Relaxed surfaces of VS2 (P-3m1)

Miller indices refer to the conventional cell with roughly a = 3.3 Å, c = 5.9 Å. A slab's termination, or an adsorbate's site, needn't be the most stable one. Unless it was free, the lattice is the bulk crystal's, which may come from another functional.

A (0001) slab with H added as an adsorbate (1 H, 16 S and 8 V atoms, net moment 4.4 μB), relaxed in RPBE with the first 12 atoms held:
25
Lattice="6.5139 0 0 -3.2569 5.6412 0 0 0 23.1807" pbc="T T F"
S 1.628 0.94 4.97
S 4.885 0.94 4.97
S 0 3.761 4.97
S 3.257 3.761 4.97
V 0 0 6.426
V 3.257 0 6.426
V -1.628 2.821 6.426
V 1.628 2.821 6.426
S 0 1.88 7.883
S 3.257 1.88 7.883
S -1.628 4.701 7.883
S 1.628 4.701 7.883
S 1.626 0.938 12.804
S 4.888 0.938 12.804
S 0 3.761 12.821
S 3.257 3.764 12.804
V 0 0 14.288
V 3.257 0.016 14.26
V 1.643 2.812 14.26
V 4.871 2.812 14.26
S 0 1.944 15.74
S 3.257 1.88 15.721
S -1.573 4.669 15.74
S 1.573 4.669 15.74
H 0 0 15.97

A (0001) slab with H added as an adsorbate (1 H, 16 S and 8 V atoms, net moment 5.7 μB), relaxed in RPBE with the first 12 atoms held:
25
Lattice="6.5139 0 0 -3.2569 5.6412 0 0 0 23.1807" pbc="T T F"
S 1.628 0.94 4.97
S 4.885 0.94 4.97
S 0 3.761 4.97
S 3.257 3.761 4.97
V 0 0 6.426
V 3.257 0 6.426
V -1.628 2.821 6.426
V 1.628 2.821 6.426
S 0 1.88 7.883
S 3.257 1.88 7.883
S -1.628 4.701 7.883
S 1.628 4.701 7.883
S 4.931 0.967 12.572
S 1.674 0.943 12.819
S 0.025 3.799 12.819
S 3.323 3.799 12.819
V 1.674 2.847 14.121
V 3.514 0.148 14.212
V 6.348 0.149 14.212
V 4.931 2.603 14.212
S -1.583 4.727 15.389
S 0.055 1.912 15.7
S 3.293 1.912 15.7
S 1.674 4.716 15.7
H -1.583 4.727 16.747

A (0001) slab (16 S and 8 V atoms, net moment 5.5 μB), relaxed in RPBE with the first 12 atoms held:
24
Lattice="6.5139 0 0 -3.2569 5.6412 0 0 0 23.1807" pbc="T T F"
S 1.628 0.94 4.97
S 4.885 0.94 4.97
S 0 3.761 4.97
S 3.257 3.761 4.97
V 0 0 6.426
V 3.257 0 6.426
V -1.628 2.821 6.426
V 1.628 2.821 6.426
S 0 1.88 7.883
S 3.257 1.88 7.883
S -1.628 4.701 7.883
S 1.628 4.701 7.883
S 1.672 0.965 12.806
S 4.929 0.965 12.806
S 0.043 3.786 12.806
S 3.3 3.786 12.806
V 0.043 0.025 14.263
V 3.3 0.025 14.263
V -1.585 2.846 14.263
V 1.672 2.846 14.264
S 0.043 1.905 15.721
S 3.3 1.905 15.721
S -1.585 4.726 15.721
S 1.672 4.726 15.721

A (0001) slab with O added as an adsorbate (1 O, 12 S and 6 V atoms, net moment 5.1 μB), relaxed in RPBE with the first 9 atoms held:
19
Lattice="0 5.6412 0 -4.8854 2.8206 0 0 0 23.1807" pbc="T T F"
S -1.628 0.94 4.97
S -3.257 3.761 4.97
S 0 3.761 4.97
V 0 0 6.426
V -1.628 2.821 6.426
V -3.257 5.641 6.426
S -3.257 1.88 7.883
S 0 1.88 7.883
S -1.628 4.701 7.883
S -1.564 0.977 12.689
S 0 3.687 12.689
S -3.321 3.798 12.689
V -1.82 2.931 14.133
V 0 5.42 14.133
V -3.065 5.752 14.133
S 0 1.88 15.396
S -3.257 1.88 15.656
S -1.628 4.701 15.656
O 0 1.88 16.905

A (0001) slab with CO added as an adsorbate (1 C, 1 O, 12 S and 6 V atoms, net moment 4.3 μB), relaxed in RPBE with the first 9 atoms held:
20
Lattice="0 5.6412 0 -4.8854 2.8206 0 0 0 23.1807" pbc="T T F"
S -1.628 0.94 4.97
S -3.257 3.761 4.97
S 0 3.761 4.97
V 0 0 6.426
V -1.628 2.821 6.426
V -3.257 5.641 6.426
S -3.257 1.88 7.883
S 0 1.88 7.883
S -1.628 4.701 7.883
S -1.628 1.058 12.813
S -3.256 3.878 12.814
S 0 3.878 12.813
V 0 0.118 14.27
V -1.627 2.938 14.271
V -3.257 5.758 14.27
S -3.257 1.998 15.727
S -4.885 4.819 15.728
S -1.628 4.819 15.728
O -1.599 3.293 19.816
C -2.667 3.318 20.213

A (0001) slab with S added as an adsorbate (17 S and 8 V atoms, net moment 5.6 μB), relaxed in RPBE with the first 12 atoms held:
25
Lattice="6.5139 0 0 -3.2569 5.6412 0 0 0 23.1807" pbc="T T F"
S 1.628 0.94 4.97
S 4.885 0.94 4.97
S 0 3.761 4.97
S 3.257 3.761 4.97
V 0 0 6.426
V 3.257 0 6.426
V -1.628 2.821 6.426
V 1.628 2.821 6.426
S 0 1.88 7.883
S 3.257 1.88 7.883
S -1.628 4.701 7.883
S 1.628 4.701 7.883
S 4.885 1.064 12.745
S 1.628 1.049 12.817
S -0.013 3.893 12.817
S 3.27 3.893 12.817
V -0.07 0.165 14.247
V 3.327 0.165 14.247
V -1.628 2.864 14.246
V 1.628 2.945 14.232
S -0.006 2.001 15.711
S 3.263 2.001 15.711
S -1.628 4.825 15.72
S 1.628 4.832 15.71
S -1.628 4.825 17.672

A (0001) slab with Cl added as an adsorbate (1 Cl, 16 S and 8 V atoms, net moment 4.8 μB), relaxed in RPBE with the first 12 atoms held:
25
Lattice="6.5139 0 0 -3.2569 5.6412 0 0 0 23.1807" pbc="T T F"
S 1.628 0.94 4.97
S 4.885 0.94 4.97
S 0 3.761 4.97
S 3.257 3.761 4.97
V 0 0 6.426
V 3.257 0 6.426
V -1.628 2.821 6.426
V 1.628 2.821 6.426
S 0 1.88 7.883
S 3.257 1.88 7.883
S -1.628 4.701 7.883
S 1.628 4.701 7.883
S 1.631 0.939 12.831
S 4.883 0.939 12.831
S 0 3.764 12.831
S 3.257 3.761 12.874
V 3.257 0 14.303
V 0 0.058 14.31
V -1.578 2.792 14.31
V 1.578 2.792 14.31
S 0 1.88 15.734
S 3.257 1.882 15.746
S -1.63 4.7 15.746
S 1.63 4.7 15.746
Cl 0 1.88 17.928

A (10-10) slab (10 S and 5 V atoms, net moment 5 μB), relaxed in r2SCAN+rVV10:
15
Lattice="3.2569 0 0 0 5.7466 0 0 0 27.7228" pbc="T T F"
S 0 4.815 6.988
V 1.628 5.567 8.373
S 0 1.356 9.086
S 1.628 4.243 10.101
V 0 5.738 11.123
S 1.628 1.427 11.968
S 0 4.3 12.923
V 1.628 0 13.861
S 0 1.447 14.799
S 1.628 4.32 15.755
V 0 0.009 16.6
S 1.628 1.503 17.622
S 0 4.39 18.637
V 1.628 0.18 19.35
S 0 0.931 20.735

A (02-23) slab (20 S and 10 V atoms, net moment 10 μB), relaxed in r2SCAN+rVV10:
30
Lattice="3.2569 0 0 -1.6285 14.2722 0 0 0 24.9516" pbc="T T F"
S 0 12.774 6.99
S 1.628 1.608 7.257
V 1.628 14.222 7.619
S 1.628 6.494 8.082
S 1.628 9.597 8.402
V 0 7.935 8.737
S 0 3.408 9.517
V 1.628 1.751 9.707
S 1.628 14.208 9.789
S 0 11.348 10.677
S 0 7.888 10.91
V 1.628 9.696 10.862
S 1.628 5.078 11.79
V 0 3.357 11.896
S 1.628 1.639 12.002
S 1.628 13.022 12.95
V 0 11.304 13.056
S 1.628 9.584 13.161
S 0 6.774 14.042
V 1.628 4.965 14.09
S 0 3.314 14.274
S 1.628 0.454 15.163
V 1.628 12.91 15.245
S 0 11.254 15.434
V 0 6.726 16.215
S 1.628 5.065 16.549
S 1.628 8.167 16.869
V 1.628 0.44 17.332
S 1.628 13.053 17.694
S 0 1.887 17.962

A (20-23) slab (20 S and 10 V atoms, net moment 10 μB), relaxed in r2SCAN+rVV10:
30
Lattice="3.2569 0 0 1.6285 14.2722 0 0 0 27.9801" pbc="T T F"
S 3.257 3.033 7.38
S 1.628 9.418 8.535
V 1.628 2.738 8.925
S 1.628 0.633 9.5
V 3.257 9.094 10.076
S 3.257 3.524 10.426
S 3.257 6.978 10.62
V 3.257 1.219 11.228
S 1.628 9.85 11.588
S 1.628 13.264 11.804
V 1.628 7.524 12.357
S 1.628 1.874 12.756
S 1.628 5.305 12.938
V 3.257 13.875 13.424
S 3.257 8.184 13.886
S 3.257 11.609 14.094
V 3.257 5.919 14.556
S 3.257 0.217 15.042
S 3.257 3.647 15.224
V 1.628 12.269 15.623
S 1.628 6.53 16.176
S 1.628 9.944 16.392
V 1.628 4.303 16.752
S 3.257 12.815 17.36
S 1.628 1.997 17.554
V 3.257 10.7 17.904
S 3.257 4.889 18.48
V 3.257 2.784 19.055
S 1.628 10.376 19.445
S 1.628 2.489 20.6

A (20-21) slab (18 S and 9 V atoms, net moment 9 μB), relaxed in r2SCAN+rVV10:
27
Lattice="3.2569 0 0 1.6285 11.8343 0 0 0 28.0207" pbc="T T F"
S 3.257 4.44 7.099
S 3.257 9.871 8.486
V 1.628 4.766 8.637
S 3.257 6.06 9.726
S 1.628 3.033 9.967
V 1.628 10.267 10.012
S 3.257 11.589 11.075
V 3.257 4.215 11.346
S 1.628 8.575 11.384
S 1.628 5.401 12.517
S 3.257 2.386 12.745
V 3.257 9.787 12.719
S 1.628 11.009 13.879
V 1.628 3.564 14.01
S 3.257 7.954 14.142
S 3.257 4.742 15.276
V 1.628 9.176 15.302
S 1.628 1.728 15.503
S 3.257 10.388 16.637
V 3.257 2.913 16.674
S 1.628 7.374 16.946
V 3.257 8.696 18.009
S 1.628 4.096 18.054
S 3.257 1.068 18.294
V 1.628 2.363 19.383
S 1.628 9.092 19.535
S 3.257 2.689 20.922

A (02-21) slab (18 S and 9 V atoms, net moment 9 μB), relaxed in r2SCAN+rVV10:
27
Lattice="3.2569 0 0 -1.6285 11.8343 0 0 0 26.6663" pbc="T T F"
S 0 5.16 6.844
V 1.628 6.192 8.035
S 1.628 11.204 8.306
S 0 7.849 8.388
V 1.628 0.469 9.439
S 0 2.141 9.732
S 1.628 5.269 10.006
V 0 6.957 10.67
S 1.628 8.549 11.158
S 0 11.476 11.45
V 0 1.34 12.047
S 1.628 2.964 12.493
S 0 5.974 12.752
V 1.628 7.598 13.333
S 0 9.221 13.915
S 0 0.397 14.173
V 1.628 2.021 14.619
S 0 3.72 15.216
S 1.628 6.646 15.508
V 0 8.238 15.996
S 1.628 9.927 16.661
S 1.628 1.221 16.934
V 0 2.892 17.228
S 0 7.346 18.278
S 1.628 3.991 18.361
V 1.628 9.004 18.631
S 0 10.036 19.822

A (10-11) slab (10 S and 5 V atoms, net moment 5 μB), relaxed in r2SCAN+rVV10:
15
Lattice="3.2569 0 0 1.6285 6.4015 0 0 0 27.6281" pbc="T T F"
S 3.257 3.787 7.26
V 1.628 3.755 8.833
S 1.628 1.775 9.754
S 3.257 4.774 10.185
V 3.257 2.626 11.362
S 3.257 0.542 12.331
S 1.628 3.543 12.751
V 1.628 1.43 13.814
S 3.257 5.72 14.877
S 3.257 2.319 15.297
V 3.257 0.235 16.267
S 1.628 4.488 17.443
S 1.628 1.086 17.875
V 3.257 5.507 18.795
S 1.628 5.475 20.368

A (01-11) slab (10 S and 5 V atoms, net moment 5 μB), relaxed in r2SCAN+rVV10:
15
Lattice="3.2569 0 0 -1.6285 6.4015 0 0 0 25.1243" pbc="T T F"
S 0 5.005 6.838
S 1.628 1.608 7.676
V 1.628 6.312 7.724
S 1.628 5.892 9.855
V 1.628 1.283 10.109
S 0 2.942 10.226
S 1.628 0.776 12.355
V 0 2.486 12.562
S 1.628 4.195 12.77
S 0 2.029 14.898
V 1.628 3.688 15.015
S 0 5.481 15.269
S 1.628 3.363 17.448
V 0 5.06 17.4
S 1.628 6.368 18.286

A (10-12) slab (12 S and 6 V atoms, net moment 6 μB), relaxed in r2SCAN+rVV10:
18
Lattice="3.2569 0 0 0 8.0528 0 0 0 27.9565" pbc="T T F"
S 0 2.443 7.488
V 1.628 1.921 8.973
S 1.628 7.806 9.233
S 0 2.477 10.572
V 0 0.075 11.031
S 0 5.844 11.271
S 1.628 0.512 12.631
V 1.628 6.212 12.971
S 1.628 3.895 13.322
S 0 6.581 14.635
V 0 4.264 14.986
S 0 1.912 15.326
S 1.628 4.632 16.686
V 1.628 2.348 16.926
S 1.628 7.999 17.384
S 0 2.67 18.723
V 0 0.502 18.984
S 1.628 8.032 20.469

A (02-23) slab (40 S and 20 V atoms, net moment 20 μB), relaxed in r2SCAN+rVV10:
60
Lattice="3.2569 0 0 0 28.5445 0 0 0 26.0873" pbc="T T F"
S 1.628 27.054 6.984
S 1.628 1.616 7.256
V 0 28.501 7.615
S 1.628 6.44 8.118
S 0 20.797 8.081
S 1.628 9.548 8.382
S 0 23.896 8.413
V 0 7.891 8.747
V 1.628 22.232 8.741
S 1.628 14.432 9.248
S 0 3.412 9.52
S 1.628 17.539 9.54
V 1.628 1.76 9.708
S 0 28.485 9.784
V 0 15.878 9.889
S 0 11.355 10.641
S 1.628 25.638 10.69
V 1.628 9.698 10.829
S 0 7.883 10.916
S 1.628 22.177 10.913
V 0 23.986 10.872
S 1.628 5.059 11.826
S 0 19.327 11.773
V 0 3.362 11.905
S 1.628 1.636 11.997
V 1.628 17.657 11.991
S 0 15.856 12.064
S 1.628 13.033 12.915
V 0 11.313 13.02
S 0 27.311 12.961
S 1.628 9.595 13.126
V 1.628 25.593 13.068
S 0 23.873 13.173
S 1.628 21.05 14.023
S 0 6.726 14.09
V 0 19.248 14.096
V 1.628 4.999 14.183
S 0 3.303 14.261
S 1.628 17.579 14.314
S 1.628 0.478 15.171
V 1.628 12.92 15.216
S 0 14.729 15.174
V 0 27.208 15.258
S 0 11.268 15.397
S 1.628 25.551 15.446
V 1.628 21.028 16.198
S 1.628 8.421 16.303
V 0 6.601 16.38
S 0 19.367 16.547
S 1.628 4.949 16.567
S 0 22.474 16.84
V 1.628 0.471 17.341
V 0 14.673 17.347
S 1.628 13.01 17.675
S 0 27.358 17.705
S 0 1.921 17.97
S 1.628 16.109 18.006
V 1.628 8.405 18.472
S 0 6.745 18.831
S 0 9.852 19.103

A (10-13) slab (14 S and 7 V atoms, net moment 7 μB), relaxed in r2SCAN+rVV10:
21
Lattice="3.2569 0 0 1.6285 10.2287 0 0 0 27.4749" pbc="T T F"
S 3.257 1.496 7.626
S 3.257 8.74 8.802
V 1.628 0.688 8.978
S 1.628 6.407 10.416
V 1.628 8.688 10.626
S 3.257 0.916 10.654
S 3.257 4.107 12.023
V 3.257 6.446 12.165
S 3.257 8.818 12.279
S 1.628 1.77 13.618
V 1.628 4.124 13.737
S 1.628 6.478 13.857
S 1.628 9.658 15.196
V 3.257 1.802 15.31
S 3.257 4.14 15.452
S 3.257 7.331 16.821
V 3.257 9.788 16.849
S 1.628 1.84 17.058
V 1.628 7.559 18.497
S 1.628 9.736 18.673
S 3.257 6.751 19.849

A (01-12) slab (12 S and 6 V atoms, net moment 6 μB), relaxed in r2SCAN+rVV10:
18
Lattice="3.2569 0 0 0 8.0528 0 0 0 25.2727" pbc="T T F"
S 1.628 1.574 7.267
S 1.628 6.511 7.443
V 0 8.036 7.861
S 0 3.68 9.254
V 1.628 2.071 9.674
S 0 0.282 10.01
S 1.628 5.639 11.307
V 0 3.971 11.623
S 1.628 2.274 11.958
S 0 7.606 13.315
V 1.628 5.909 13.65
S 0 4.24 13.966
S 1.628 1.545 15.263
V 0 7.809 15.598
S 1.628 6.2 16.019
V 1.628 1.843 17.412
S 0 3.368 17.829
S 0 0.253 18.006
